Relaxed surfaces of SnV16S24 (P-31m)

Miller indices refer to the conventional cell with roughly a = 5.6 Å, c = 25.0 Å. A slab's termination, or an adsorbate's site, needn't be the most stable one. Unless it was free, the lattice is the bulk crystal's, which may come from another functional.

A (11-22) slab (96 S, 4 Sn and 64 V atoms, net moment 4.9 μB), relaxed in r2SCAN:
164
Lattice="9.7285 0 0 0 25.7703 0 0 0 25.5316" pbc="T T F"
S 4.9 3.706 6.38
S 8.008 2.176 6.799
S 1.584 2.422 6.787
S 6.601 14.437 7.051
S 3.18 14.495 7.132
S 8.036 10.731 7.239
S 1.727 10.796 7.243
S 9.719 14.235 7.158
S 4.836 8.463 7.703
S 3.141 21.026 7.85
S 6.566 20.982 7.836
Sn 0.068 0.59 7.941
V 3.327 3.445 7.9
V 6.434 3.352 7.95
V 9.573 3.487 7.905
V 4.95 15.608 8.052
V 1.491 15.714 8.139
S 9.687 20.806 8.138
V 8.156 15.728 8.163
V 8.067 12.928 8.445
V 1.701 12.95 8.486
V 4.85 20.049 8.785
S 3.209 5.328 9.175
S 6.487 5.279 9.16
S 9.683 5.322 9.184
V 4.828 9.884 9.297
V 1.628 10.19 9.291
V 8.104 10.199 9.291
S 4.851 17.691 9.273
S 1.556 17.669 9.42
S 8.118 17.69 9.412
V 4.842 7.042 9.73
S 6.386 11.69 9.821
V 3.145 22.093 9.807
V 6.568 22.09 9.783
V 9.685 22.11 9.826
S 9.701 2.345 9.941
S 3.231 2.382 9.923
S 3.331 11.695 9.853
S 9.727 11.805 9.881
S 6.433 2.351 9.974
S 4.849 23.76 10.037
V 9.71 19.345 10.121
S 1.579 23.78 10.088
S 8.103 23.8 10.075
S 8.106 14.73 10.21
S 1.595 14.769 10.226
S 4.824 14.81 10.18
S 9.716 8.791 10.271
S 3.183 8.739 10.442
S 6.504 8.753 10.417
V 1.58 4.066 10.455
V 4.843 4.061 10.453
V 8.099 4.054 10.469
V 9.694 16.44 10.739
V 6.483 16.513 10.75
V 3.213 16.537 10.781
S 4.839 20.874 10.903
S 1.579 20.906 11.011
S 8.092 20.916 11.021
Sn 4.827 0.462 11.44
V 3.236 13.523 11.438
V 6.44 13.522 11.436
S 1.584 5.915 11.911
S 4.846 5.916 11.882
S 8.105 5.911 11.905
V 9.722 10.581 11.949
V 3.212 10.542 12.008
V 6.46 10.552 12.011
S 9.698 18.248 12.269
V 1.598 22.846 12.349
V 4.845 22.849 12.309
V 9.697 7.649 12.411
S 3.249 18.302 12.365
S 6.44 18.299 12.356
V 8.098 22.86 12.361
S 1.6 3.092 12.646
S 4.853 3.106 12.645
S 1.588 12.186 12.614
S 8.109 12.192 12.61
S 8.071 3.104 12.657
S 4.828 12.201 12.668
S 3.244 15.414 12.922
S 6.452 15.42 12.917
S 9.693 15.406 12.863
S 3.207 24.502 12.875
S 6.464 24.515 12.886
S 9.717 24.501 12.886
V 4.833 19.958 13.121
V 3.234 4.746 13.171
V 6.462 4.761 13.183
V 9.709 4.758 13.223
S 1.576 9.307 13.176
S 8.113 9.305 13.167
S 4.834 9.359 13.262
V 1.595 17.055 13.521
V 8.076 17.065 13.523
V 4.857 17.026 13.582
S 3.241 21.696 13.627
S 6.449 21.691 13.62
S 9.71 21.69 13.649
Sn 9.692 1.374 14.091
V 1.576 14.085 14.096
V 8.1 14.084 14.094
S 3.227 6.69 14.51
S 6.444 6.7 14.52
S 9.703 6.732 14.628
V 1.618 11.094 14.782
V 8.077 11.069 14.751
V 4.83 11.167 14.792
S 1.64 18.853 15.115
S 8.048 18.868 15.089
V 6.444 23.54 15.076
V 9.708 23.545 15.079
V 3.235 23.553 15.062
S 6.459 12.837 15.305
S 3.242 12.877 15.322
S 4.852 18.816 15.26
S 6.444 3.826 15.444
V 4.845 8.262 15.41
S 9.688 12.797 15.352
S 3.238 3.807 15.457
S 9.713 3.847 15.495
S 8.096 25.225 15.608
S 1.569 25.256 15.558
S 4.837 25.262 15.591
V 1.703 5.517 15.749
V 4.821 5.497 15.706
V 8.009 5.514 15.724
S 4.863 15.802 15.65
S 1.522 15.916 15.711
S 8.196 15.912 15.678
V 9.706 20.564 15.802
S 3.253 9.916 16.12
S 6.421 9.937 16.111
V 3.239 17.407 16.24
V 6.492 17.416 16.241
V 9.692 17.722 16.234
S 9.716 9.915 16.259
S 4.819 22.284 16.348
S 1.623 22.327 16.371
S 8.074 22.279 16.357
V 9.714 7.558 16.747
V 6.565 14.657 17.045
V 3.203 14.679 17.086
S 4.823 6.801 17.393
V 3.292 11.879 17.368
V 6.355 11.893 17.392
V 0.086 11.999 17.48
Sn 4.932 1.247 17.59
V 4.709 24.119 17.627
V 8.191 24.161 17.631
V 1.57 24.255 17.582
S 1.702 6.625 17.696
S 8.005 6.581 17.682
S 9.701 19.143 17.829
S 6.591 16.811 18.288
S 3.172 16.876 18.293
S 8.044 13.111 18.399
S 4.855 13.372 18.373
S 1.737 13.17 18.481
S 6.449 25.185 18.744
S 3.143 25.431 18.733
S 0.036 23.901 19.151

A (10-10) slab (72 S, 3 Sn and 48 V atoms, net moment 11.2 μB), relaxed in r2SCAN:
123
Lattice="5.6168 0 0 0 25.1507 0 0 0 27.5451" pbc="T T F"
S 4.441 11.28 6.126
S 1.175 13.87 6.126
S 1.965 5.007 7.246
S 3.651 20.144 7.246
S 2.06 1.968 7.255
S 3.517 8.199 7.256
V 0 12.575 7.345
S 2.1 16.951 7.256
S 3.557 23.182 7.255
V 5.322 9.602 7.517
V 0.295 15.549 7.517
V 0.275 3.451 7.568
V 5.342 21.7 7.568
Sn 2.808 0 8.821
S 1.012 11.089 8.804
S 4.604 14.062 8.804
S 4.683 2.032 8.942
V 2.837 3.54 8.903
S 4.676 5.015 8.856
V 2.783 6.512 8.871
S 0.848 8.01 8.895
S 4.769 17.141 8.895
V 2.833 18.639 8.871
S 0.941 20.136 8.856
V 2.78 21.61 8.903
S 0.934 23.118 8.942
V 2.744 9.401 9.022
V 2.873 15.75 9.022
S 3.733 11.033 10.437
S 1.884 14.117 10.437
V 0.038 3.575 10.526
S 1.908 5.014 10.517
V 5.598 9.505 10.517
V 0 12.575 10.467
V 0.019 15.646 10.517
S 3.709 20.137 10.517
V 5.579 21.576 10.526
S 1.911 2.121 10.554
S 3.723 8.015 10.58
S 1.894 17.135 10.58
S 3.706 23.03 10.554
V 2.826 3.586 12.147
S 4.709 5.023 12.15
S 0.905 11.042 12.137
V 2.808 12.575 12.105
S 4.711 14.109 12.137
S 0.908 20.127 12.15
V 2.79 21.565 12.147
S 4.702 2.121 12.157
S 0.914 8.092 12.166
V 2.802 9.532 12.15
V 2.815 15.619 12.15
S 4.703 17.059 12.166
S 0.915 23.03 12.157
Sn 0 0 13.765
S 1.894 2.114 13.764
V 0.026 3.574 13.766
S 1.886 5.033 13.762
V 0.007 6.526 13.767
S 3.757 8.094 13.774
V 5.608 9.555 13.774
S 3.763 11.054 13.773
S 1.854 14.097 13.773
V 0.009 15.596 13.774
S 1.859 17.057 13.774
V 5.609 18.625 13.767
S 3.731 20.118 13.762
V 5.591 21.577 13.766
S 3.722 23.037 13.764
S 4.703 2.119 15.373
V 2.829 3.589 15.377
S 4.712 5.021 15.383
S 0.925 8.087 15.368
V 2.801 9.529 15.392
S 0.915 11.04 15.393
V 2.808 12.575 15.425
S 4.702 14.11 15.393
V 2.816 15.622 15.392
S 4.692 17.064 15.368
S 0.905 20.129 15.383
V 2.787 21.562 15.377
S 0.914 23.032 15.373
S 1.914 2.122 16.979
V 0.039 3.571 17.008
S 1.909 5.008 17.017
S 3.716 8.019 16.954
V 5.586 9.505 17.015
V 0.031 15.646 17.015
S 1.901 17.132 16.954
S 3.708 20.143 17.017
V 5.578 21.58 17.008
S 3.703 23.029 16.979
S 3.711 11.05 17.088
V 0 12.575 17.083
S 1.906 14.1 17.088
V 2.758 9.431 18.518
V 2.858 15.72 18.518
S 4.691 2.036 18.59
V 2.844 3.539 18.625
V 2.773 21.612 18.625
S 0.925 23.115 18.59
Sn 2.808 0 18.731
S 4.674 5.022 18.663
V 2.768 6.496 18.655
S 0.869 8.027 18.681
S 0.959 11.051 18.698
S 4.658 14.1 18.698
S 4.748 17.124 18.681
V 2.848 18.654 18.655
S 0.942 20.129 18.663
V 0.271 3.473 19.964
V 5.305 9.604 20.036
V 0.312 15.547 20.036
V 5.346 21.677 19.964
S 2.069 1.987 20.284
S 1.977 5.015 20.286
S 3.524 8.236 20.286
V 0 12.575 20.322
S 2.093 16.914 20.286
S 3.64 20.135 20.286
S 3.547 23.163 20.284
S 4.999 10.915 21.76
S 0.618 14.236 21.76

A (11-21) slab (96 S, 4 Sn and 64 V atoms, net moment 7.3 μB), relaxed in r2SCAN with the first 60 atoms held:
164
Lattice="9.7285 0 0 -4.8643 25.307 0 0 0 25.7241" pbc="T T F"
V 0 4.152 11.073
V 3.243 4.169 11.071
V 6.486 4.163 11.071
S -1.595 11.685 11.165
S 1.601 11.684 11.155
S 4.859 11.689 11.2
S -3.251 17.81 11.444
S -0.007 17.807 11.419
S 3.258 17.808 11.432
Sn 0 0.623 11.467
S -1.607 8.745 11.501
S 1.614 8.744 11.489
S 4.857 8.747 11.514
S -0.006 14.865 11.733
S 3.269 14.869 11.768
S 6.465 14.87 11.778
V -1.621 22.384 11.863
V 1.621 22.391 11.862
V 4.864 22.402 11.861
V 4.864 19.474 12.187
V -1.621 16.477 12.522
V 1.621 16.476 12.522
V 4.864 16.463 12.524
S -3.236 23.952 12.634
S 0 23.95 12.622
S 3.236 23.952 12.633
S 0.003 5.8 12.763
S 3.25 5.802 12.78
S 6.476 5.802 12.774
V -1.621 13.433 12.862
V 1.621 13.433 12.862
S -3.253 21.064 12.95
S 3.25 21.063 12.944
S 0.003 21.065 12.961
S 0 2.915 13.103
S 3.236 2.914 13.091
S 6.492 2.914 13.091
V -1.621 10.388 13.202
V 1.621 10.389 13.202
V 4.864 10.402 13.2
V 4.864 7.391 13.537
V 1.621 4.474 13.862
V 4.864 4.464 13.864
V 8.107 4.481 13.862
S 6.465 11.996 13.946
S -0.006 12.001 13.991
S 3.269 11.997 13.956
S -1.607 18.12 14.223
S 1.614 18.121 14.235
S 4.857 18.119 14.21
Sn 4.864 0.935 14.258
S -0.007 9.058 14.305
S 3.258 9.057 14.292
S 6.478 9.055 14.28
S 4.859 15.176 14.524
S -1.595 15.18 14.559
S 1.601 15.181 14.569
V -3.243 22.703 14.653
V 0 22.713 14.652
V 3.243 22.696 14.654
S 0 4.448 6.948
S -0.179 11.266 6.988
S 6.451 8.254 7.144
S 3.191 2.786 7.173
S 6.517 2.82 7.193
S -2.925 21.829 7.213
S 3.046 21.818 7.175
S -0.005 20.421 7.497
V -1.785 9.818 7.931
V 4.98 9.81 7.987
V 1.45 9.869 7.989
Sn 4.902 0.923 8.13
S 3.131 11.482 8.347
V 1.55 3.8 8.422
V 4.818 3.867 8.392
V 8.184 3.856 8.399
S 6.495 11.495 8.381
S 3.251 8.344 8.571
S -1.557 17.468 8.612
S 1.546 17.454 8.601
S -0.153 8.383 8.742
S 4.886 17.466 8.696
V 0.825 12.372 8.821
S 4.88 14.506 8.867
S -1.647 14.568 8.902
S 1.619 14.567 8.858
V -0.014 21.966 9.21
V -3.182 22.115 9.213
V 3.194 22.086 9.18
V 5.442 7.767 9.336
V -0.009 19.123 9.276
V -0.018 16.172 9.72
V 3.292 16.181 9.695
V 6.477 16.163 9.713
S 1.572 23.637 9.793
S -1.567 23.655 9.815
S 4.855 23.685 9.768
S 1.628 5.514 9.944
S 8.073 5.547 9.931
S 4.872 5.532 9.951
V 3.278 13.172 10.087
V 6.507 13.176 10.084
S 4.872 20.709 10.131
S -1.652 20.672 10.228
S 1.65 20.67 10.207
S 1.601 2.537 10.315
S 4.865 2.537 10.296
S 8.128 2.561 10.282
V 3.223 10.065 10.353
V 0.025 10.06 10.458
V 6.49 10.184 10.45
V -0.004 7.091 10.761
V -0.008 19.766 14.964
V 0.026 16.798 15.288
V 3.211 16.75 15.343
V 6.483 16.785 15.366
S -1.606 24.316 15.433
S 1.597 24.319 15.429
S 4.871 24.327 15.417
S 1.652 6.197 15.514
S 8.076 6.197 15.5
S 4.868 6.154 15.595
V 3.211 13.663 15.619
V 6.489 13.684 15.628
S 4.879 21.316 15.717
S -1.642 21.335 15.758
S 1.633 21.335 15.772
S 1.572 3.226 15.925
S 8.163 3.21 15.912
S 4.857 3.177 15.957
V 0.018 10.702 15.999
V 3.259 10.699 16.011
V 6.449 10.688 16.021
V 6.547 4.749 16.513
V 3.193 4.775 16.538
V -0.01 4.897 16.51
V 0.004 7.76 16.454
S 1.655 12.298 16.804
S 4.84 12.37 16.849
S -1.604 12.3 16.878
V -0.771 14.584 16.924
S 4.839 9.422 17.041
S -0.024 18.447 16.996
S -1.547 9.4 17.114
S 1.556 9.418 17.13
S 3.128 15.303 17.325
S 3.1 18.306 17.271
S -3.194 18.439 17.287
V -1.534 23.007 17.321
V 1.575 23.027 17.299
V 4.839 22.981 17.297
S 6.628 15.308 17.395
V 4.747 19.909 17.503
Sn 0.017 0.617 17.619
V 1.325 16.739 17.703
V -1.447 16.896 17.85
V 4.863 16.859 17.771
S -0.005 6.453 18.222
S 3.04 5.039 18.544
S 6.805 5.024 18.516
S -3.241 23.976 18.543
S 3.216 24.082 18.532
S 0.055 22.399 18.771
S 0.01 15.463 19.035

A (2-1-12) slab (96 S, 4 Sn and 64 V atoms, net moment 11.1 μB), relaxed in r2SCAN:
164
Lattice="9.7285 0 0 0 25.7703 0 0 0 25.6143" pbc="T T F"
S 8.186 19.669 7.18
S 4.877 1.672 7.845
S 1.612 1.163 7.959
S 8.143 1.159 7.974
S 0.035 13.437 8.045
S 3.212 13.477 8.136
S 6.594 13.553 8.101
S 6.505 6.923 8.231
V 1.661 8.666 8.265
S 4.881 3.65 8.397
V 4.996 8.583 8.394
V 7.979 8.625 8.418
V 3.195 20.891 8.392
S 3.274 7.031 8.492
S 0.02 7.052 8.529
S 1.574 19.266 8.539
V 9.645 20.988 8.489
Sn 0.028 24.984 8.499
S 4.945 19.32 8.646
V 6.809 20.785 8.615
S 8.174 3.954 8.743
S 1.596 3.976 8.772
V 8.12 11.869 8.815
S 0.024 16.302 8.815
S 3.347 16.296 8.841
S 6.485 16.339 8.832
V 1.646 11.85 8.856
V 9.125 18.5 9.021
S 6.42 10.257 9.107
S 4.964 22.248 9.117
V 0.031 2.317 9.25
S 3.272 10.062 9.198
S 9.72 10.083 9.155
S 1.671 22.383 9.244
V 3.159 2.326 9.362
V 6.577 2.305 9.372
V 1.673 14.725 9.415
V 4.919 14.668 9.383
V 8.113 14.708 9.425
S 8.112 22.447 9.387
V 0.006 5.142 10.032
V 4.876 17.503 10.17
V 6.533 8.125 10.642
V 3.243 8.105 10.673
V 0.011 8.157 10.692
S 3.259 0.443 10.768
S 6.472 0.432 10.813
S 0.001 0.455 10.801
V 1.665 20.44 10.764
V 4.89 20.459 10.807
S 1.61 12.826 10.949
S 4.87 12.8 10.857
S 8.158 12.81 10.935
V 8.029 20.532 10.908
S 4.884 6.485 11.247
S 1.62 6.5 11.27
S 8.131 6.492 11.266
S 9.678 18.774 11.325
V 3.258 11.084 11.421
V 6.484 11.071 11.419
S 3.265 18.825 11.392
S 6.48 18.845 11.414
Sn 4.847 23.933 11.358
S 0.017 3.24 11.468
S 3.246 3.298 11.482
S 6.468 3.275 11.516
S 4.88 15.615 11.588
S 1.637 15.661 11.622
S 8.125 15.653 11.619
S 1.607 9.388 11.948
S 4.872 9.355 11.965
S 8.154 9.398 11.964
S 0.045 21.678 12.042
S 3.253 21.68 12.008
V 1.648 1.637 12.052
V 4.843 1.638 12.07
V 8.086 1.645 12.089
S 6.439 21.741 12.12
V 0.014 14.034 12.2
V 3.262 14.026 12.201
V 6.498 14.015 12.195
V 4.859 4.575 12.706
V 9.723 16.91 12.908
V 1.634 7.471 13.419
V 4.878 7.451 13.414
V 8.127 7.459 13.413
V 3.222 19.84 13.525
V 9.707 19.847 13.544
S 1.575 25.515 13.494
S 0.007 12.13 13.65
V 6.513 19.848 13.562
S 4.91 25.578 13.572
S 8.117 25.576 13.606
S 3.289 12.088 13.651
S 6.471 12.098 13.667
S 3.261 5.833 13.995
S 6.501 5.825 13.992
S 0.016 5.871 14.026
S 1.604 18.211 14.098
S 4.881 18.245 14.146
S 8.11 18.187 14.132
S 1.616 2.64 14.201
S 8.129 2.661 14.222
V 1.62 10.415 14.196
V 8.122 10.402 14.193
S 4.813 2.712 14.289
S 3.267 14.994 14.348
S 6.484 14.986 14.344
Sn 9.711 23.323 14.257
S 0.02 15 14.367
V 3.165 0.954 14.706
S 3.293 8.676 14.679
S 6.475 8.659 14.666
V 0.025 1.026 14.807
S 0.006 8.686 14.757
S 4.865 21.031 14.813
S 8.124 21.042 14.846
S 1.607 21.053 14.801
V 6.529 1.046 14.85
V 4.875 13.329 14.922
V 8.107 13.381 14.941
V 1.669 13.361 14.972
V 0.012 3.983 15.445
V 4.87 16.343 15.582
V 0.054 6.818 16.231
V 3.248 6.778 16.19
V 6.537 6.76 16.199
V 1.712 19.181 16.242
S 3.247 24.808 16.227
V 8.023 19.159 16.252
S 8.136 11.423 16.416
V 4.895 19.169 16.365
S 6.535 24.873 16.37
S 1.556 11.228 16.507
S 4.856 11.403 16.459
S 0.1 25.007 16.497
V 4.261 2.985 16.593
S 1.621 5.146 16.782
S 4.888 5.184 16.799
S 8.211 5.19 16.773
V 3.255 9.617 16.799
V 6.51 9.636 16.758
S 6.46 17.509 16.843
S 3.31 17.531 16.871
V 1.944 0.701 16.999
S 0.081 2.165 16.968
V 4.781 0.497 17.125
S 6.438 2.22 17.075
S 4.885 14.433 17.085
S 8.139 14.455 17.122
Sn 4.892 22.271 17.115
V 8.059 0.595 17.222
V 0.132 12.902 17.22
V 3.115 12.86 17.197
S 0.017 17.836 17.217
V 6.525 12.82 17.35
S 1.641 14.563 17.384
S 1.73 7.932 17.513
S 8.076 8.009 17.478
S 4.899 8.049 17.569
S 3.279 20.327 17.64
S 6.476 20.323 17.655
S 0.012 19.814 17.77
S 3.322 1.816 18.435

A (2-1-13) slab (96 S, 4 Sn and 64 V atoms, net moment 7.2 μB), relaxed in r2SCAN:
164
Lattice="9.7285 0 0 4.8643 26.5243 0 0 0 25.2118" pbc="T T F"
S 9.698 13.938 6.886
S 9.574 8.396 7.146
S 6.4 9.045 7.691
S 3.208 9.161 7.665
S 3.299 15.466 7.704
S 6.52 15.465 7.658
S 8.144 18.622 7.823
S 4.875 18.7 7.815
S 11.319 18.647 7.915
V 6.63 20.293 7.869
V 12.88 20.3 7.862
V 9.68 20.311 7.97
S 8.148 26.222 8.241
S 11.325 26.269 8.225
V 10.863 9.844 8.33
V 4.944 14.031 8.443
V 8.118 14.07 8.429
V 11.364 14.081 8.391
S 4.879 25.992 8.461
Sn 9.775 24.259 8.599
S 9.729 2.257 8.845
S 4.907 21.617 8.773
S 8.144 21.722 8.873
S 11.382 21.65 8.923
V 9.705 7.315 9.022
S 1.705 5.714 9.116
S 8.033 5.68 9.08
V 6.439 7.434 9.142
S 3.281 2.421 9.216
S 6.451 2.438 9.227
V 3.334 7.427 9.187
V 4.846 16.724 9.162
S 4.888 5.685 9.296
S 4.889 11.934 9.395
S 8.087 11.993 9.405
S 11.349 11.959 9.376
V 1.613 0.656 9.631
V 8.134 0.685 9.625
V 4.866 0.761 9.624
V 9.753 4.31 9.719
V 6.513 10.2 9.816
V 3.313 10.211 9.904
V 4.893 19.553 10.122
V 8.115 19.555 10.147
V 11.353 19.553 10.177
S 11.277 8.607 10.308
S 8.179 8.492 10.351
S 4.897 8.529 10.545
V 4.878 3.514 10.584
S 11.366 14.732 10.588
S 4.884 14.75 10.612
S 8.161 14.787 10.567
S 6.475 17.864 10.575
S 12.999 17.876 10.582
S 9.731 17.895 10.655
V 3.266 13.038 10.943
V 9.727 13.024 10.856
V 6.52 13.06 10.951
S 6.523 25.262 11.012
S 9.738 25.303 11.008
S 12.945 25.262 11.005
Sn 4.867 22.988 11.167
V 1.667 6.429 11.529
V 8.098 6.386 11.532
S 6.485 20.64 11.503
S 9.733 20.637 11.549
S 13 20.626 11.513
V 4.884 6.437 11.637
S 1.61 1.514 11.865
S 4.871 1.522 11.889
S 8.122 1.514 11.874
V 9.773 15.913 11.928
S 3.267 4.737 11.974
S 6.478 4.724 11.99
S 9.743 4.67 11.973
S 3.273 11.015 12.198
S 6.527 11.002 12.184
S 9.717 11.061 12.21
V 4.863 26.359 12.316
V 8.109 26.398 12.366
V 11.361 26.387 12.373
V 8.153 9.236 12.613
V 11.319 9.261 12.591
V 12.983 18.647 12.836
V 6.501 18.654 12.827
V 9.737 18.681 12.882
S 3.247 7.515 13.024
S 6.511 7.475 13.017
S 9.76 7.456 13.017
S 3.293 13.769 13.223
S 6.49 13.78 13.24
S 9.734 13.856 13.227
V 9.73 2.611 13.263
S 4.878 16.99 13.311
S 8.121 17.005 13.289
S 11.367 17.007 13.309
V 4.906 12.065 13.573
S 4.862 24.403 13.645
V 8.085 12.122 13.713
V 11.398 12.106 13.666
S 8.128 24.418 13.684
S 11.341 24.399 13.694
Sn 9.73 22.061 14.01
S 4.88 19.741 14.191
S 8.093 19.773 14.202
S 11.383 19.771 14.204
V 6.513 5.449 14.28
V 3.26 5.45 14.255
V 9.766 5.509 14.395
S 9.714 0.624 14.541
S 3.262 0.642 14.62
S 6.473 0.649 14.626
S 1.611 3.737 14.634
S 4.883 3.738 14.578
S 8.157 3.778 14.648
V 4.881 14.99 14.623
S 4.89 9.959 14.668
S 8.203 9.92 14.87
S 11.313 10.018 14.869
V 6.478 25.49 15.02
V 9.751 25.486 15.079
V 12.974 25.478 15.051
V 6.463 8.274 15.302
V 3.259 8.302 15.365
V 9.822 14.012 15.484
V 8.114 17.796 15.534
V 11.347 17.813 15.535
V 4.866 17.755 15.571
S 1.7 6.515 15.822
S 4.864 6.569 15.812
S 8.175 6.603 15.924
S 4.904 12.778 15.902
V 4.856 1.782 16.049
S 3.279 16.084 15.975
S 6.452 16.075 15.968
S 9.706 16.139 16.049
V 3.366 11.003 16.078
V 6.48 11.05 16.061
S 11.523 12.747 16.13
V 9.7 11.126 16.194
S 8.045 12.798 16.16
S 13.001 23.305 16.321
S 6.508 23.384 16.264
S 9.762 23.413 16.419
Sn 4.902 20.763 16.607
V 4.937 4.457 16.742
V 1.659 4.442 16.794
S 9.74 18.86 16.806
V 8.155 4.433 16.855
V 8.57 8.786 16.949
S 6.46 18.761 16.971
S 13.005 18.797 16.953
V 4.806 24.72 17.221
V 8.004 24.729 17.333
V 11.488 24.733 17.325
S 6.446 26.383 17.285
S 9.732 26.324 17.39
S 13 26.407 17.377
S 3.249 3.029 17.48
S 6.499 3.044 17.572
S 6.477 9.267 17.568
S 3.343 9.469 17.55
S 9.872 10.119 18.159
S 9.837 4.552 18.35

A (2-1-11) slab (96 S, 4 Sn and 64 V atoms, net moment 7.2 μB), relaxed in r2SCAN with the first 62 atoms held:
164
Lattice="9.7285 0 0 4.8643 25.307 0 0 0 25.7143" pbc="T T F"
V 8.107 12.186 10.811
V 11.35 12.186 10.811
V 4.864 15.217 11.15
S 3.258 7.602 11.241
S 6.478 7.604 11.229
V 8.107 15.23 11.151
V 11.35 15.229 11.151
S 9.721 7.601 11.254
S 1.628 1.564 11.505
S 4.864 1.563 11.517
S 8.1 1.564 11.505
V 4.864 18.228 11.486
S 3.269 10.544 11.562
S 6.465 10.545 11.552
S 9.723 10.54 11.596
S 1.612 4.451 11.834
S 4.867 4.452 11.822
S 8.114 4.45 11.839
V 8.107 21.138 11.811
V 11.35 21.144 11.812
V 4.864 21.155 11.813
Sn 4.864 24.684 12.207
V 3.243 2.923 12.603
V 6.486 2.916 12.602
V 9.729 2.905 12.601
S 6.476 19.61 12.58
S 9.732 19.608 12.592
S 12.978 19.61 12.575
S 4.859 13.52 12.817
V 9.729 5.833 12.928
S 8.133 13.516 12.852
S 11.33 13.515 12.862
S 6.492 22.496 12.909
S 9.729 22.498 12.897
S 12.964 22.496 12.908
S 4.857 16.459 13.159
S 8.122 16.458 13.173
S 11.342 16.457 13.185
V 3.243 8.83 13.262
V 6.486 8.831 13.263
V 9.729 8.844 13.264
V 3.243 11.874 13.602
V 6.486 11.874 13.602
V 3.243 14.919 13.942
V 6.486 14.918 13.942
V 9.729 14.905 13.941
S 1.614 7.292 14.02
S 4.857 7.289 14.045
S 8.122 7.291 14.032
S 3.236 1.252 14.296
S 6.492 1.252 14.296
S 9.729 1.251 14.308
S 11.33 10.234 14.343
V 9.729 17.916 14.277
S 4.859 10.229 14.387
S 8.133 10.233 14.353
S 3.25 4.138 14.63
S 6.476 4.139 14.625
S 9.732 4.14 14.613
V 6.486 20.833 14.603
V 9.729 20.843 14.604
V 12.971 20.826 14.602
S 4.839 11.152 6.859
S 9.693 20.176 7.09
S 6.769 21.64 7.137
S 12.735 21.633 7.112
S 11.316 14.17 7.185
S 4.917 14.574 7.158
S 8.212 16.8 7.44
S 11.432 17.177 7.577
V 3.305 12.72 7.911
V 6.287 9.612 7.989
V 9.699 9.586 7.955
V 3.456 9.66 8.004
V 6.262 12.668 8.003
S 7.971 7.948 8.078
S 1.769 7.993 8.151
V 3.118 15.522 8.402
V 9.897 15.608 8.389
S 4.848 7.924 8.5
V 6.556 15.584 8.497
S 3.263 1.944 8.624
S 6.449 1.949 8.618
V 9.772 18.536 8.562
S 9.726 1.962 8.748
S 7.985 11.091 8.663
S 11.412 11.066 8.658
S 3.277 4.787 9.028
S 6.439 4.794 9.033
S 9.715 4.769 8.961
V 9.746 6.979 9.074
V 9.717 21.305 9.105
V 12.924 21.434 9.122
V 6.523 21.45 9.151
Sn 4.861 0.049 9.338
S 4.862 19.875 9.738
V 1.61 3.218 9.805
V 4.856 3.232 9.767
V 8.107 3.222 9.805
S 8.077 19.82 9.82
S 11.375 19.835 9.81
S 3.278 13.802 10.047
S 9.708 13.836 9.987
S 6.452 13.811 10.06
S 8.145 22.802 10.089
S 11.31 22.802 10.076
S 4.846 22.864 10.053
V 4.867 6.114 10.151
V 8.052 9.18 10.352
V 11.393 9.189 10.356
S 3.279 16.776 10.378
S 6.485 16.807 10.427
S 9.75 16.794 10.379
V 4.886 9.113 10.544
Sn 9.634 24.443 14.973
S 4.88 19.214 15.301
S 8.128 19.253 15.345
S 11.349 19.255 15.303
V 1.624 2.594 15.405
V 4.87 2.587 15.401
V 8.104 2.597 15.446
S 9.763 13.124 15.532
V 4.861 5.619 15.73
S 3.286 13.169 15.715
S 6.412 13.192 15.674
S 11.398 22.229 15.75
S 8.084 22.18 15.792
S 4.862 22.25 15.784
S 3.247 16.242 15.932
S 6.543 16.149 16.023
S 9.698 16.179 16.016
V 8.121 8.538 16.094
V 11.325 8.51 16.071
V 4.883 8.557 16.081
V 11.395 11.437 16.28
V 8.087 11.571 16.424
V 11.351 14.631 16.474
V 8.167 14.447 16.588
V 4.829 14.736 16.677
S 3.295 7.03 16.837
S 9.748 7.097 16.837
S 6.43 7.022 16.851
S 1.639 0.807 17.066
S 8.136 0.651 17.239
S 4.84 0.857 17.152
S 3.175 9.894 17.184
S 6.549 9.892 17.211
V 4.879 17.565 17.171
V 4.712 20.385 17.213
S 9.774 10.046 17.279
V 8.171 20.422 17.298
V 11.44 20.376 17.255
S 1.605 3.93 17.412
S 4.866 3.887 17.441
V 6.648 2.306 17.706
V 9.636 2.302 17.651
S 8.148 3.995 17.659
Sn 12.958 22.898 17.712
V 3.138 2.335 17.833
S 12.927 18.981 18.255
S 6.415 19.261 18.252
S 8.295 13.289 18.363
S 4.745 15.466 18.661
S 9.851 20.888 18.726
